Relaxed structures from a DFT study of Mo on Ti's site at the I2 stacking fault on (0001) in Ti (P63/mmc)

They can include metastable forms and reference structures, such as a clean host or a free molecule. Learned potentials proposed many of the starting structures, and made any amorphous part.

A guest at one site (MoTi119), relaxed in r2SCAN:
120
Lattice="8.8077 -5.0851 0 0 10.1703 0 -1.468 -0.8475 23.2781" pbc="T T T"
Ti 5.882 -3.396 2.283
Ti 1.478 -0.854 2.278
Ti 7.33 -0.854 2.288
Ti 4.403 -0.836 2.288
Ti 0 1.707 2.278
Ti 2.925 1.689 2.284
Ti 5.882 1.689 2.288
Ti 1.478 4.231 2.288
Ti 4.404 4.25 2.288
Ti 7.329 4.231 2.278
Ti 0 6.792 2.283
Ti 2.925 6.775 2.288
Ti 4.407 -2.545 4.586
Ti 7.343 -2.546 4.609
Ti 0 0 4.602
Ti 2.93 -0.004 4.609
Ti 5.871 -0.001 4.611
Ti 1.462 2.54 4.609
Ti 4.4 2.54 4.586
Ti 7.339 2.548 4.608
Ti -0.001 5.089 4.586
Ti 2.935 5.085 4.611
Ti 5.876 5.082 4.608
Ti 1.467 7.633 4.609
Ti 5.851 -3.379 6.928
Ti 4.395 -0.865 6.935
Ti 1.428 -0.826 6.939
Ti 7.357 -0.846 6.935
Ti -0.001 1.65 6.939
Ti 2.954 1.705 6.928
Ti 5.86 1.71 6.935
Ti 1.448 4.239 6.935
Ti 4.41 4.22 6.935
Ti 7.377 4.259 6.938
Ti -0.001 6.757 6.928
Ti 2.946 6.795 6.935
Ti 4.41 -2.548 9.279
Ti 7.334 -2.527 9.253
Mo -0.002 -0.001 9.283
Ti 2.949 -0.005 9.254
Ti 5.87 -0.001 9.255
Ti 4.394 2.537 9.278
Ti 7.327 2.531 9.252
Ti 1.47 2.557 9.254
Ti -0.002 5.093 9.279
Ti 2.935 5.084 9.255
Ti 5.855 5.08 9.252
Ti 1.478 7.615 9.253
Ti 7.341 -4.237 11.583
Ti 2.939 -1.696 11.609
Ti 5.886 -1.701 11.606
Ti 1.471 0.849 11.585
Ti 4.392 0.841 11.606
Ti 7.341 0.863 11.606
Ti 0.001 3.393 11.609
Ti 2.924 3.383 11.606
Ti 5.872 3.39 11.608
Ti 1.47 5.948 11.606
Ti 4.418 5.926 11.606
Ti 0.001 8.476 11.583
Ti 5.881 -3.393 13.938
Ti 1.465 -0.844 13.925
Ti 4.407 -0.85 13.949
Ti 0.001 1.691 13.925
Ti 2.929 1.691 13.941
Ti 5.87 1.696 13.949
Ti 1.468 4.241 13.949
Ti 4.404 4.235 13.949
Ti 7.345 4.241 13.926
Ti 0.002 6.79 13.938
Ti 7.343 -0.844 13.951
Ti 2.94 6.781 13.951
Ti 7.342 -4.235 16.277
Ti 2.934 -1.689 16.277
Ti 5.869 -1.696 16.277
Ti 1.464 0.846 16.277
Ti 4.408 0.847 16.277
Ti 7.341 0.851 16.277
Ti 0.004 3.385 16.277
Ti 2.937 3.394 16.277
Ti 5.874 3.391 16.277
Ti 1.466 5.931 16.277
Ti 4.407 5.932 16.277
Ti 0.004 8.476 16.277
Ti 5.872 -3.39 18.594
Ti 1.468 -0.847 18.593
Ti 4.404 -0.847 18.596
Ti 7.34 -0.848 18.589
Ti 0 1.695 18.593
Ti 2.936 1.695 18.587
Ti 5.872 1.695 18.595
Ti 1.468 4.238 18.596
Ti 4.404 4.238 18.595
Ti 7.341 4.238 18.586
Ti 0 6.781 18.594
Ti 2.936 6.781 18.589
Ti 7.34 -4.244 20.918
Ti 2.936 -1.701 20.919
Ti 5.878 -1.691 20.919
Ti 7.34 0.84 20.918
Ti 1.474 0.851 20.918
Ti 4.398 0.851 20.919
Ti -0.005 3.393 20.919
Ti 2.936 3.383 20.919
Ti 5.878 3.394 20.918
Ti 1.474 5.936 20.919
Ti 4.398 5.937 20.918
Ti -0.006 8.478 20.918
Ti 5.871 -3.39 23.233
Ti 1.468 -0.847 23.233
Ti 4.404 -0.848 23.235
Ti 7.34 -0.849 23.246
Ti 0.001 1.695 23.233
Ti 2.936 1.695 23.246
Ti 5.872 1.695 23.233
Ti 1.468 4.238 23.235
Ti 4.403 4.238 23.233
Ti 7.34 4.238 23.249
Ti 0 6.779 23.233
Ti 2.935 6.781 23.246

A guest at one site (MoTi119), relaxed in r2SCAN:
120
Lattice="8.8077 -5.0851 0 0 10.1703 0 -1.468 -0.8475 23.2781" pbc="T T T"
Ti 5.85 -3.383 2.296
Ti 4.411 -0.868 2.279
Ti 1.449 -0.838 2.289
Ti 7.363 -0.843 2.271
Ti -0.001 1.674 2.289
Ti 2.961 1.71 2.277
Ti 5.855 1.71 2.292
Ti 4.409 4.216 2.292
Ti 1.454 4.254 2.279
Ti 7.363 4.251 2.294
Ti -0.004 6.758 2.296
Ti 2.951 6.798 2.271
Ti 4.389 -2.533 4.625
Ti 7.335 -2.538 4.586
Ti 0.009 0.005 4.642
Ti 2.953 0.019 4.577
Ti 5.901 -0.015 4.567
Ti 1.493 2.548 4.577
Ti 4.365 2.52 4.624
Ti 7.332 2.544 4.601
Ti 0.001 5.067 4.625
Ti 2.937 5.118 4.567
Ti 5.869 5.078 4.601
Ti 1.469 7.622 4.586
Ti 5.862 -3.401 6.924
Ti 1.492 -0.892 6.918
Ti 7.297 -0.859 6.933
Ti 4.39 -0.798 6.924
Mo 2.687 1.551 6.922
Ti 5.832 1.646 6.917
Ti -0.026 1.738 6.918
Ti 1.504 4.2 6.924
Ti 4.341 4.227 6.917
Ti 7.291 4.209 6.927
Ti 2.905 6.749 6.933
Ti -0.014 6.777 6.924
Ti 4.403 -2.52 9.245
Ti 0.019 0.011 9.209
Ti 4.404 2.542 9.238
Ti 0.019 5.073 9.245
Ti 7.341 -2.55 9.276
Ti 2.953 0.002 9.262
Ti 5.9 -0.007 9.289
Ti 7.325 2.535 9.252
Ti 1.478 2.557 9.262
Ti 2.944 5.113 9.289
Ti 5.858 5.076 9.252
Ti 1.462 7.633 9.276
Ti 7.352 -4.24 11.601
Ti 2.951 -1.693 11.607
Ti 5.874 -1.693 11.624
Ti 1.466 0.846 11.592
Ti 4.408 0.857 11.597
Ti 7.355 0.86 11.612
Ti 0.009 3.402 11.607
Ti 2.946 3.389 11.597
Ti 5.862 3.384 11.592
Ti 1.471 5.934 11.624
Ti 4.422 5.94 11.612
Ti 0.004 8.487 11.601
Ti 1.472 -0.847 13.944
Ti 0.003 1.699 13.944
Ti 2.944 1.699 13.942
Ti 5.878 1.697 13.949
Ti 4.409 4.242 13.949
Ti 7.346 4.241 13.939
Ti 5.884 -3.391 13.953
Ti 4.408 -0.839 13.951
Ti 7.354 -0.839 13.951
Ti 1.478 4.237 13.951
Ti 0.005 6.792 13.953
Ti 2.95 6.788 13.951
Ti 7.347 -4.241 16.281
Ti 2.941 -1.696 16.281
Ti 5.883 -1.689 16.278
Ti 7.345 0.845 16.284
Ti 1.479 0.854 16.273
Ti 4.405 0.855 16.281
Ti 0.001 3.395 16.281
Ti 2.943 3.387 16.281
Ti 5.884 3.397 16.274
Ti 1.479 5.939 16.278
Ti 4.405 5.939 16.284
Ti 0.001 8.483 16.281
Ti 5.877 -3.383 18.592
Ti 1.472 -0.84 18.589
Ti 4.413 -0.847 18.59
Ti 7.34 -0.847 18.605
Ti 0.009 1.695 18.589
Ti 2.935 1.695 18.603
Ti 5.876 1.703 18.591
Ti 1.473 4.245 18.59
Ti 4.413 4.238 18.591
Ti 7.339 4.237 18.603
Ti 0.009 6.781 18.592
Ti 2.936 6.781 18.605
Ti 7.343 -4.224 20.917
Ti 2.94 -1.68 20.916
Ti 5.865 -1.7 20.925
Ti 1.461 0.844 20.928
Ti 4.419 0.844 20.917
Ti 7.342 0.862 20.919
Ti 0.015 3.386 20.916
Ti 2.941 3.405 20.917
Ti 5.865 3.386 20.927
Ti 1.46 5.929 20.925
Ti 4.418 5.927 20.919
Ti 0.014 8.472 20.917
Ti 2.946 -3.386 23.224
Ti 5.873 -3.398 23.246
Ti 1.468 -0.857 23.241
Ti -1.461 -0.843 23.227
Ti 4.402 -0.839 23.241
Ti -0.008 1.7 23.241
Ti 2.946 1.701 23.221
Ti 5.874 1.693 23.249
Ti -1.459 4.244 23.224
Ti 1.474 4.232 23.241
Ti 4.403 4.241 23.249
Ti -0.006 6.785 23.246

A guest at one site (MoTi119), relaxed in r2SCAN:
120
Lattice="8.8077 -5.0851 0 0 10.1703 0 -1.468 -0.8475 23.2781" pbc="T T T"
Ti 5.842 -3.381 2.259
Ti 1.442 -0.86 2.275
Ti 7.348 -0.862 2.292
Ti 4.408 -0.846 2.278
Ti -0.024 1.679 2.275
Ti 2.916 1.684 2.318
Ti 5.88 1.699 2.299
Ti 1.471 4.241 2.278
Ti 4.412 4.243 2.299
Ti 7.37 4.255 2.286
Ti -0.007 6.75 2.259
Ti 2.927 6.794 2.292
Ti 7.335 -2.563 4.597
Ti 4.42 -2.544 4.594
Ti 2.966 -0.026 4.596
Ti 5.895 0.001 4.596
Mo 0.232 0.134 4.58
Ti 1.461 2.582 4.596
Ti 4.43 2.558 4.593
Ti 7.41 2.583 4.597
Ti 0.006 5.1 4.594
Ti 2.948 5.104 4.596
Ti 5.942 5.126 4.597
Ti 1.448 7.634 4.597
Ti 5.836 -3.382 6.945
Ti 1.428 -0.862 6.912
Ti 4.4 -0.853 6.925
Ti 7.347 -0.867 6.923
Ti -0.033 1.668 6.912
Ti 2.913 1.682 6.89
Ti 5.873 1.697 6.903
Ti 1.461 4.237 6.925
Ti 4.406 4.238 6.903
Ti 7.361 4.25 6.922
Ti -0.011 6.745 6.945
Ti 2.922 6.796 6.923
Ti 5.877 0.001 9.249
Ti 4.388 2.533 9.236
Ti 2.939 5.089 9.249
Ti 4.393 -2.537 9.274
Ti 7.336 -2.549 9.272
Ti -0.014 -0.008 9.251
Ti 2.923 -0.005 9.254
Ti 1.457 2.534 9.254
Ti 7.327 2.54 9.255
Ti -0.001 5.073 9.274
Ti 5.863 5.076 9.255
Ti 1.461 7.628 9.272
Ti 7.333 -4.241 11.617
Ti 2.931 -1.692 11.616
Ti 5.871 -1.69 11.612
Ti 1.469 0.848 11.604
Ti 4.401 0.846 11.599
Ti 7.339 0.845 11.612
Ti 0 3.385 11.616
Ti 2.933 3.388 11.599
Ti 5.865 3.386 11.598
Ti 1.472 5.93 11.612
Ti 4.402 5.933 11.612
Ti -0.006 8.471 11.617
Ti 1.464 -0.843 13.949
Ti 4.406 -0.847 13.949
Ti 0.002 1.689 13.949
Ti 2.931 1.692 13.942
Ti 5.869 1.699 13.944
Ti 1.469 4.239 13.949
Ti 4.405 4.233 13.944
Ti 7.329 4.231 13.947
Ti 5.869 -3.385 13.95
Ti 7.336 -0.851 13.95
Ti 0.003 6.776 13.95
Ti 2.931 6.779 13.95
Ti 7.338 -4.24 16.279
Ti 2.933 -1.697 16.279
Ti 5.87 -1.696 16.288
Ti 1.468 0.848 16.286
Ti 4.4 0.848 16.278
Ti 7.337 0.846 16.277
Ti -0.003 3.389 16.279
Ti 2.934 3.387 16.278
Ti 5.87 3.389 16.285
Ti 1.466 5.931 16.288
Ti 4.401 5.931 16.277
Ti -0.003 8.475 16.279
Ti 5.869 -3.399 18.595
Ti 1.465 -0.855 18.596
Ti 4.395 -0.844 18.597
Ti 7.345 -0.847 18.597
Ti -0.008 1.696 18.596
Ti 2.939 1.697 18.6
Ti 5.868 1.685 18.594
Ti 1.467 4.228 18.597
Ti 4.393 4.239 18.594
Ti 7.343 4.239 18.601
Ti -0.009 6.782 18.595
Ti 2.939 6.784 18.597
Ti 7.339 -4.233 20.921
Ti 2.934 -1.692 20.926
Ti 5.865 -1.697 20.912
Ti 1.465 0.846 20.918
Ti 4.4 0.847 20.93
Ti 7.333 0.848 20.92
Ti 0.002 3.387 20.926
Ti 2.934 3.387 20.93
Ti 5.866 3.387 20.906
Ti 1.463 5.928 20.912
Ti 4.401 5.927 20.92
Ti 0.003 8.473 20.921
Ti 5.863 -3.382 23.232
Ti 7.333 -0.861 23.23
Ti 1.467 -0.838 23.244
Ti 4.416 -0.849 23.247
Ti 0.008 1.689 23.244
Ti 5.866 1.706 23.243
Ti 1.473 4.249 23.247
Ti 4.41 4.227 23.243
Ti 7.323 4.228 23.241
Ti 0.003 6.769 23.232
Ti 2.921 6.781 23.23
Ti 2.919 1.685 23.257

A guest at one site (MoTi119), relaxed in r2SCAN:
120
Lattice="8.8077 -5.0851 0 0 10.1703 0 -1.468 -0.8475 23.2781" pbc="T T T"
Ti 0.02 0.012 -0.001
Ti 5.854 -3.392 2.28
Ti 1.482 -0.891 2.278
Ti 4.415 -0.821 2.279
Ti 7.324 -0.849 2.281
Mo 2.691 1.554 2.277
Ti -0.031 1.729 2.278
Ti 5.813 1.651 2.279
Ti 1.496 4.234 2.279
Ti 4.337 4.209 2.279
Ti 7.31 4.221 2.281
Ti -0.01 6.766 2.28
Ti 2.927 6.767 2.281
Ti 4.398 -2.527 4.581
Ti 7.338 -2.544 4.599
Ti 0.022 0.013 4.551
Ti 2.962 0.013 4.591
Ti 5.903 -0.009 4.616
Ti 4.375 2.526 4.578
Ti 7.333 2.538 4.578
Ti 1.492 2.558 4.591
Ti 0.011 5.072 4.581
Ti 2.944 5.116 4.616
Ti 5.865 5.082 4.578
Ti 1.466 7.627 4.599
Ti 5.857 -3.387 6.915
Ti 4.41 -0.859 6.928
Ti 1.457 -0.84 6.916
Ti 7.356 -0.847 6.929
Ti 0.001 1.682 6.916
Ti 2.954 1.705 6.913
Ti 5.861 1.707 6.916
Ti 1.461 4.249 6.928
Ti 4.409 4.222 6.916
Ti 7.359 4.249 6.902
Ti -0.005 6.765 6.915
Ti 2.944 6.794 6.929
Ti 4.406 -2.543 9.269
Ti 7.341 -2.543 9.257
Ti 0.002 0.001 9.261
Ti 2.936 -0.004 9.26
Ti 5.876 0.005 9.261
Ti 1.465 2.545 9.26
Ti 4.406 2.544 9.273
Ti 7.342 2.545 9.251
Ti 0.001 5.088 9.269
Ti 2.942 5.086 9.261
Ti 5.875 5.085 9.251
Ti 1.468 7.629 9.257
Ti 7.342 -4.236 11.608
Ti 2.939 -1.692 11.612
Ti 5.879 -1.69 11.609
Ti 4.406 0.848 11.612
Ti 1.475 0.852 11.605
Ti 7.342 0.853 11.61
Ti 0.004 3.391 11.612
Ti 2.937 3.392 11.612
Ti 5.879 3.394 11.607
Ti 1.476 5.936 11.609
Ti 4.41 5.932 11.61
Ti 0.003 8.476 11.608
Ti 5.877 -3.384 13.948
Ti 1.472 -0.842 13.947
Ti 4.412 -0.847 13.949
Ti 0.007 1.695 13.947
Ti 5.876 1.702 13.949
Ti 1.472 4.244 13.949
Ti 4.412 4.238 13.949
Ti 0.007 6.782 13.948
Ti 7.341 -0.845 13.952
Ti 2.936 1.695 13.952
Ti 7.341 4.239 13.95
Ti 2.938 6.78 13.952
Ti 7.344 -4.23 16.281
Ti 2.94 -1.686 16.28
Ti 5.871 -1.697 16.286
Ti 1.467 0.847 16.29
Ti 4.415 0.848 16.281
Ti 7.343 0.857 16.282
Ti 0.01 3.389 16.28
Ti 2.942 3.4 16.281
Ti 5.872 3.39 16.289
Ti 1.466 5.933 16.286
Ti 4.413 5.931 16.282
Ti 0.008 8.475 16.281
Ti 5.874 -3.395 18.602
Ti 1.469 -0.853 18.599
Ti 4.405 -0.84 18.597
Ti 7.348 -0.841 18.589
Ti -0.004 1.699 18.599
Ti 2.944 1.699 18.585
Ti 5.875 1.697 18.607
Ti 1.476 4.235 18.597
Ti 4.407 4.239 18.607
Ti 7.347 4.242 18.595
Ti -0.003 6.785 18.602
Ti 2.945 6.784 18.589
Ti 7.343 -4.248 20.928
Ti 2.944 -1.704 20.916
Ti 5.888 -1.695 20.91
Ti 7.336 0.835 20.932
Ti 1.486 0.858 20.924
Ti 4.396 0.861 20.929
Ti -0.004 3.402 20.916
Ti 2.943 3.377 20.929
Ti 5.893 3.402 20.939
Ti 1.477 5.947 20.91
Ti 4.391 5.936 20.932
Ti -0.007 8.483 20.928
Ti 2.927 -3.375 23.248
Ti 5.869 -3.39 23.23
Ti 4.438 -0.858 23.212
Ti 1.495 -0.83 23.238
Ti 0.029 1.709 23.238
Ti -1.459 4.223 23.248
Ti 1.476 4.272 23.212
Ti -0.001 6.778 23.23
Ti 2.902 1.675 23.253
Ti 5.865 1.693 23.251
Ti 4.399 4.233 23.251

A guest at one site (MoTi119), relaxed in r2SCAN:
120
Lattice="8.8077 -5.0851 0 0 10.1703 0 -1.468 -0.8475 23.2781" pbc="T T T"
Ti 2.914 1.682 2.24
Ti 5.839 -3.38 2.301
Ti 1.441 -0.863 2.275
Ti 7.348 -0.863 2.27
Ti 4.407 -0.847 2.282
Ti -0.027 1.679 2.275
Ti 5.879 1.699 2.26
Ti 1.47 4.24 2.282
Ti 4.411 4.242 2.26
Ti 7.371 4.256 2.269
Ti -0.007 6.747 2.301
Ti 2.926 6.795 2.27
Ti 4.391 -2.541 4.601
Ti 7.332 -2.538 4.597
Ti -0.014 -0.008 4.585
Ti 2.932 0.006 4.583
Ti 5.881 -0.001 4.581
Ti 1.471 2.537 4.583
Ti 4.387 2.533 4.57
Ti 7.332 2.55 4.584
Ti -0.005 5.073 4.601
Ti 2.94 5.093 4.581
Ti 5.874 5.075 4.584
Ti 1.468 7.619 4.597
Ti 5.869 -3.398 6.926
Ti 1.471 -0.852 6.924
Ti 7.331 -0.851 6.927
Ti 4.4 -0.844 6.921
Ti -0.002 1.7 6.924
Ti 2.929 1.691 6.92
Ti 5.867 1.693 6.915
Ti 1.469 4.232 6.921
Ti 4.4 4.235 6.915
Ti 7.332 4.233 6.93
Ti -0.008 6.781 6.926
Ti 2.928 6.774 6.927
Ti 4.401 -2.543 9.261
Ti 7.335 -2.546 9.264
Ti -0.004 -0.002 9.254
Ti 2.929 -0.003 9.263
Ti 5.867 -0.002 9.262
Ti 1.462 2.538 9.263
Ti 4.401 2.541 9.256
Ti 7.333 2.538 9.263
Ti -0.002 5.082 9.261
Ti 2.932 5.082 9.262
Ti 5.864 5.081 9.263
Ti 1.462 7.625 9.264
Ti 7.338 -4.241 11.609
Ti 2.934 -1.697 11.611
Ti 5.868 -1.696 11.615
Ti 1.465 0.846 11.614
Ti 4.401 0.847 11.61
Ti 7.338 0.845 11.609
Ti -0.003 3.389 11.611
Ti 2.934 3.388 11.61
Ti 5.868 3.388 11.614
Ti 1.466 5.93 11.615
Ti 4.4 5.932 11.609
Ti -0.004 8.475 11.609
Ti 5.868 1.687 13.95
Ti 4.395 4.238 13.95
Ti 5.87 -3.398 13.95
Ti 1.464 -0.854 13.951
Ti 4.396 -0.845 13.952
Ti 7.343 -0.847 13.951
Ti -0.007 1.695 13.951
Ti 2.937 1.696 13.954
Ti 1.467 4.23 13.952
Ti 7.341 4.239 13.955
Ti -0.008 6.782 13.95
Ti 2.938 6.783 13.951
Ti 7.339 -4.235 16.285
Ti 2.933 -1.692 16.288
Ti 5.865 -1.697 16.276
Ti 1.465 0.846 16.284
Ti 4.399 0.847 16.293
Ti 7.332 0.848 16.282
Ti 0.001 3.387 16.288
Ti 2.933 3.386 16.293
Ti 5.866 3.387 16.273
Ti 1.463 5.928 16.276
Ti 4.4 5.926 16.282
Ti 0.002 8.473 16.285
Ti 5.864 -3.384 18.59
Ti 7.334 -0.86 18.588
Ti 1.465 -0.84 18.604
Ti 4.414 -0.849 18.608
Ti 0.005 1.688 18.604
Ti 2.918 1.685 18.619
Ti 5.865 1.704 18.602
Ti 1.472 4.247 18.608
Ti 4.408 4.227 18.602
Ti 7.323 4.228 18.604
Ti 0.001 6.77 18.59
Ti 2.922 6.781 18.588
Ti 7.311 -4.255 20.922
Ti 2.937 -1.694 20.916
Ti 5.879 -1.712 20.927
Ti 7.332 0.813 20.896
Ti 4.411 0.851 20.938
Ti 0.001 3.391 20.916
Ti 2.943 3.394 20.938
Ti 5.902 3.408 20.929
Ti 1.457 5.947 20.927
Ti 4.37 5.943 20.896
Ti -0.03 8.459 20.922
Ti 1.445 0.834 20.958
Ti 2.951 -3.392 23.235
Ti 5.863 -3.411 23.235
Ti 1.501 -0.878 23.235
Ti 4.427 -0.848 23.235
Mo -1.217 -0.703 23.239
Ti -0.01 1.739 23.235
Ti 2.962 1.71 23.234
Ti 5.944 1.734 23.234
Ti -1.462 4.252 23.235
Ti 1.48 4.258 23.235
Ti 4.474 4.28 23.234
Ti -0.023 6.783 23.235
